Relaxed structures from a DFT study of gaseous Zr(OMe)4; name: tetramethoxozirconium

They can include metastable forms and fragments. An ion may have rearranged or come apart. Learned potentials proposed many of the starting structures.

The neutral form of Zr(OMe)4 (4 C, 12 H, 4 O and 1 Zr atoms, singlet), relaxed in ωB97X-D3(BJ):
21
pbc="F F F"
Zr -0.001 -0.001 0.002
C -1.743 -0.37 2.81
O -1.01 -0.216 1.635
H -2.659 -0.96 2.628
H -1.147 -0.891 3.58
H -2.044 0.613 3.216
C -1.55 -1.577 -2.482
O -0.905 -0.919 -1.436
H -0.903 -2.364 -2.91
H -2.482 -2.054 -2.129
H -1.811 -0.87 -3.29
C 3.041 -1.286 0.4
O 1.766 -0.746 0.232
H 3.223 -2.097 -0.328
H 3.159 -1.704 1.416
H 3.817 -0.513 0.254
C 0.254 3.233 -0.729
O 0.146 1.878 -0.423
H 1.313 3.542 -0.777
H -0.213 3.453 -1.706
H -0.249 3.85 0.037

The cation of Zr(OMe)4 (4 C, 12 H, 4 O and 1 Zr atoms, charge +1, doublet), relaxed in ωB97X-D3(BJ):
21
pbc="F F F"
Zr 0.119 -0.174 0.078
C -1.285 -0.907 2.969
O -0.784 -0.642 1.67
H -0.504 -1.384 3.581
H -1.604 0.032 3.445
H -2.147 -1.587 2.893
C -2.023 -0.668 -2.445
O -1.141 -1.124 -1.509
H -1.741 -1.118 -3.426
H -2.996 -1.18 -2.243
H -2.128 0.426 -2.484
C 3.185 -1.375 -0.08
O 1.846 -0.912 -0.112
H 3.32 -2.151 -0.848
H 3.409 -1.802 0.909
H 3.873 -0.54 -0.284
C 0.125 3.082 -0.425
O 0.028 1.671 -0.329
H 1.184 3.381 -0.467
H -0.381 3.422 -1.341
H -0.354 3.55 0.448

The anion of Zr(OMe)4 (4 C, 12 H, 4 O and 1 Zr atoms, charge -1, doublet), relaxed in ωB97X-D3(BJ):
21
pbc="F F F"
Zr 0.223 -0.452 -0.423
C -1.843 0.293 1.916
O -1.472 -0.198 0.679
H -2.775 0.897 1.853
H -2.042 -0.524 2.645
H -1.064 0.945 2.368
C -2.011 -1.978 -2.11
O -0.724 -1.733 -1.667
H -2.172 -3.06 -2.307
H -2.773 -1.659 -1.366
H -2.234 -1.442 -3.059
C 3.365 -0.843 -0.105
O 2.118 -1.119 -0.638
H 4.167 -0.981 -0.862
H 3.61 -1.514 0.748
H 3.434 0.201 0.267
C 0.427 2.656 0.415
O 0.886 1.371 0.206
H 0.858 3.098 1.341
H 0.702 3.337 -0.421
H -0.679 2.705 0.518
